Relaxed surfaces of LaGe (Pnma)

Miller indices refer to the conventional cell with roughly a = 8.5 Å, b = 4.1 Å, c = 6.1 Å. A slab's termination, or an adsorbate's site, needn't be the most stable one. Unless it was free, the lattice is the bulk crystal's, which may come from another functional.

A (210) slab (16 Ge and 16 La atoms), relaxed in r2SCAN:
32
Lattice="6.1291 0 0 0 11.8737 0 0 0 25.6003" pbc="T T F"
Ge 5.385 5.551 7.918
Ge 3.809 11.488 7.918
La 3.835 2.752 8.102
La 5.359 8.689 8.102
La 0.713 0.373 8.704
La 2.352 6.31 8.704
Ge 0.691 3.577 8.798
Ge 2.373 9.514 8.798
Ge 5.33 2.551 10.827
Ge 3.864 8.488 10.827
La 5.41 5.727 11.015
La 3.784 11.664 11.015
La 2.334 3.444 11.614
La 0.731 9.381 11.614
Ge 0.779 0.675 11.806
Ge 2.286 6.612 11.806
Ge 3.843 5.545 13.794
Ge 5.35 11.482 13.794
La 5.398 2.776 13.986
La 3.795 8.713 13.986
La 2.346 0.493 14.586
La 0.719 6.43 14.586
Ge 2.265 3.669 14.774
Ge 0.799 9.606 14.774
Ge 3.756 2.643 16.802
Ge 5.438 8.58 16.802
La 3.778 5.847 16.897
La 5.416 11.784 16.897
La 0.77 3.467 17.498
La 2.294 9.404 17.498
Ge 2.321 0.669 17.682
Ge 0.744 6.606 17.682

A (010) slab (12 Ge and 12 La atoms), relaxed in r2SCAN:
24
Lattice="6.1291 0 0 0 8.4954 0 0 0 26.0091" pbc="T T F"
La 3.635 2.689 7.786
Ge 0.535 3.971 7.801
La 5.559 6.937 7.786
Ge 2.529 8.219 7.801
Ge 3.913 0.304 9.826
La 0.747 1.531 9.839
Ge 5.281 4.551 9.826
La 2.317 5.779 9.839
La 3.766 2.714 11.944
La 5.427 6.962 11.944
Ge 0.771 3.955 11.993
Ge 2.294 8.202 11.993
Ge 3.835 0.293 14.017
Ge 5.358 4.541 14.017
La 0.702 1.533 14.065
La 2.363 5.781 14.065
La 3.812 2.716 16.17
Ge 0.849 3.944 16.183
La 5.382 6.964 16.17
Ge 2.216 8.192 16.183
Ge 3.6 0.277 18.208
La 0.57 1.559 18.223
Ge 5.594 4.524 18.208
La 2.494 5.807 18.223

A (211) slab (16 Ge and 16 La atoms), relaxed in r2SCAN:
32
Lattice="7.4006 0 0 -2.7516 10.9257 0 0 0 25.1024" pbc="T T F"
La 0.053 0.527 7.932
Ge 1.278 3.477 8.154
Ge -0.216 9.444 8.474
La 3.718 5.356 8.551
La 3.632 1.395 8.661
Ge 4.897 8.351 8.722
Ge 6.218 3.298 8.971
La -0.037 6.314 9.153
La 2.326 9.237 10.353
Ge 6.295 1.263 10.689
Ge 4.954 7.13 11.033
Ge 2.411 6.205 11.122
La 1.393 3.211 11.245
La -1.374 10.121 11.273
Ge 3.83 1.174 11.752
La 5.033 4.1 11.94
La 0.043 6.952 13.163
Ge 1.246 9.877 13.35
La 6.45 0.931 13.829
La 3.683 7.84 13.858
Ge 2.665 4.846 13.981
Ge 0.122 3.921 14.07
Ge -1.218 9.789 14.413
La 2.751 1.814 14.749
La 5.113 4.738 15.949
Ge -1.141 7.754 16.132
Ge 0.179 2.7 16.38
La 1.444 9.657 16.442
Ge 5.292 1.608 16.628
La 1.358 5.696 16.551
Ge 3.798 7.575 16.948
La -2.378 10.524 17.171

A (001) slab (8 Ge and 8 La atoms), relaxed in RPBE:
16
Lattice="4.1894 0 0 0 8.5946 0 0 0 26.5482" pbc="T T F"
La 1.047 6.972 7.877
Ge 3.142 4.828 8.197
La 1.047 2.849 9.292
Ge 3.142 0.326 9.378
La 3.142 5.922 10.995
Ge 1.047 8.341 10.956
Ge 1.047 3.993 12.437
La 3.142 1.59 12.521
La 1.047 7.004 14.027
Ge 3.142 4.602 14.111
Ge 3.142 0.254 15.592
La 1.047 2.672 15.553
Ge 1.047 8.268 17.17
La 3.142 5.745 17.256
Ge 1.047 3.767 18.351
La 3.142 1.622 18.671

A (001) slab with N added as an adsorbate (16 Ge, 16 La and 1 N atoms), relaxed in RPBE with the first 20 atoms held:
33
Lattice="8.3788 0 0 0 8.5946 0 0 0 26.5482" pbc="T T F"
La 1.047 6.972 6.627
La 5.237 6.972 6.627
Ge 3.142 4.828 6.947
Ge 7.331 4.828 6.947
La 1.047 2.849 8.042
La 5.237 2.849 8.042
Ge 3.142 0.326 8.128
Ge 7.331 0.326 8.128
La 3.142 5.922 9.745
La 7.331 5.922 9.745
Ge 1.047 8.341 9.706
Ge 5.237 8.341 9.706
Ge 1.047 3.993 11.187
Ge 5.237 3.993 11.187
La 3.142 1.59 11.271
La 7.331 1.59 11.271
La 1.047 7.004 12.777
La 5.237 7.004 12.777
Ge 3.142 4.602 12.861
Ge 7.331 4.602 12.861
Ge 3.142 0.215 14.167
Ge 7.331 0.314 14.369
La 1.152 2.739 14.473
La 5.132 2.739 14.473
La 7.331 5.932 15.838
Ge 1.156 8.277 15.845
Ge 5.128 8.277 15.845
N 3.142 3.264 15.914
La 3.142 5.532 16.163
La 7.331 1.098 17.541
La 3.142 1.807 17.473
Ge 0.316 3.755 17.474
Ge 5.968 3.755 17.474

A (001) slab with N added as an adsorbate (16 Ge, 16 La and 1 N atoms), relaxed in RPBE with the first 20 atoms held:
33
Lattice="8.3788 0 0 0 8.5946 0 0 0 26.5482" pbc="T T F"
La 1.047 6.972 6.627
La 5.237 6.972 6.627
Ge 3.142 4.828 6.947
Ge 7.331 4.828 6.947
La 1.047 2.849 8.042
La 5.237 2.849 8.042
Ge 3.142 0.326 8.128
Ge 7.331 0.326 8.128
La 3.142 5.922 9.745
La 7.331 5.922 9.745
Ge 1.047 8.341 9.706
Ge 5.237 8.341 9.706
Ge 1.047 3.993 11.187
Ge 5.237 3.993 11.187
La 3.142 1.59 11.271
La 7.331 1.59 11.271
La 1.047 7.004 12.777
La 5.237 7.004 12.777
Ge 3.142 4.602 12.861
Ge 7.331 4.602 12.861
Ge 3.109 0.305 14.334
Ge 7.364 0.305 14.334
La 5.237 2.689 14.289
La 1.047 2.84 14.477
N 1.047 4.859 15.651
Ge 5.237 8.326 15.853
Ge 1.047 8.458 15.965
La 3.076 5.834 16.146
La 7.398 5.834 16.146
Ge 5.237 3.775 17.06
La 3.195 1.624 17.428
La 7.278 1.624 17.428
Ge 1.047 3.887 17.471

A (001) slab (16 Ge and 16 La atoms), relaxed in RPBE with the first 20 atoms held:
32
Lattice="8.3788 0 0 0 8.5946 0 0 0 26.5482" pbc="T T F"
La 1.047 6.972 6.627
La 5.237 6.972 6.627
Ge 3.142 4.828 6.947
Ge 7.331 4.828 6.947
La 1.047 2.849 8.042
La 5.237 2.849 8.042
Ge 3.142 0.326 8.128
Ge 7.331 0.326 8.128
La 3.142 5.922 9.745
La 7.331 5.922 9.745
Ge 1.047 8.341 9.706
Ge 5.237 8.341 9.706
Ge 1.047 3.993 11.187
Ge 5.237 3.993 11.187
La 3.142 1.59 11.271
La 7.331 1.59 11.271
La 1.047 7.004 12.777
La 5.237 7.004 12.777
Ge 3.142 4.602 12.861
Ge 7.331 4.602 12.861
Ge 7.331 0.248 14.348
Ge 3.142 0.25 14.345
La 1.047 2.666 14.303
La 5.237 2.666 14.303
Ge 1.05 8.265 15.909
Ge 5.234 8.265 15.909
La 3.142 5.751 16.005
La 7.331 5.753 16.009
Ge 1.048 3.769 17.094
Ge 5.236 3.769 17.094
La 3.142 1.623 17.412
La 7.331 1.621 17.411
